Crystal record: Na3ScPbS4 (P-43m)

This crystal was modelled from Na3ScPbSe4 (P-43m; itself a randomly generated crystal) by replacing Se by S.

Structure relaxed by r2SCAN in our DFT code. Also run on that structure: the hybrid HSE06 (VASP). Relaxed separately: PBEsol (our DFT code) and the machine-learned potential SevenNet-0.

Computing times, on virtual CPUs of a shared Intel Xeon (Granite Rapids) server
Method | k-points | One run
r2SCAN (our DFT code) | 4×4×4 | 46 s on 1 CPU
PBEsol (our DFT code) | 4×4×4 | 24 s on 1 CPU
SCAN (VASP) | 4×4×4 | not given
HSE06 (VASP) | 2×2×2 | not given
SevenNet-0 | n/a | under 1 s on 1 CPU
One run is the wall time to compute the 9-atom cell from scratch, at fixed geometry with those k-points, plus any analysis of its bands, orbitals and charges, which differs between methods.

Spin-orbit coupling is left out of the properties listed below, though the crystal holds Pb. The formation energy's elemental references include the S8 molecule.

The crystal is cubic (P-43m). Its primitive cell in POSCAR format:
Na3ScPbS4
1.0
6.2049 0 0
0 6.2049 0
0 0 6.2049
Na Sc S Pb
3 1 4 1
Direct
0 0 0.5
0.5 0 0
0 0.5 0
0.5 0.5 0.5
0.7328 0.2672 0.7328
0.2672 0.2672 0.2672
0.7328 0.7328 0.2672
0.2672 0.7328 0.7328
0 0 0

Sc has 4 S at 2.50 Å.

At 0 K, r2SCAN finds no imaginary vibration at the zone centre.

Property | Method and value
Band gap (eV) | r2SCAN gives 2.54, HSE06 gives 3.12, PBEsol gives 2.16
Formation energy (eV/atom) | r2SCAN gives −1.159, PBEsol gives −0.949, SevenNet-0 gives −0.971
Volume per atom (Å³) | r2SCAN gives 26.54, PBEsol gives 26.13, SevenNet-0 gives 26.77
Mean static permittivity | r2SCAN gives 24.5, PBEsol gives 23.8
Bulk modulus (GPa) | PBEsol gives 43, SevenNet-0 gives 37
Harmonic-mean electron mass (m_e) | r2SCAN gives 2.434, PBEsol gives 1.213
Long-wavelength refractive index | r2SCAN gives 2.26, PBEsol gives 2.38
Shear modulus (GPa) | PBEsol gives 10, SevenNet-0 gives 12

In r2SCAN the gap is indirect; the valence edge is mainly S p; the conduction edge is mainly Pb p and Sc d.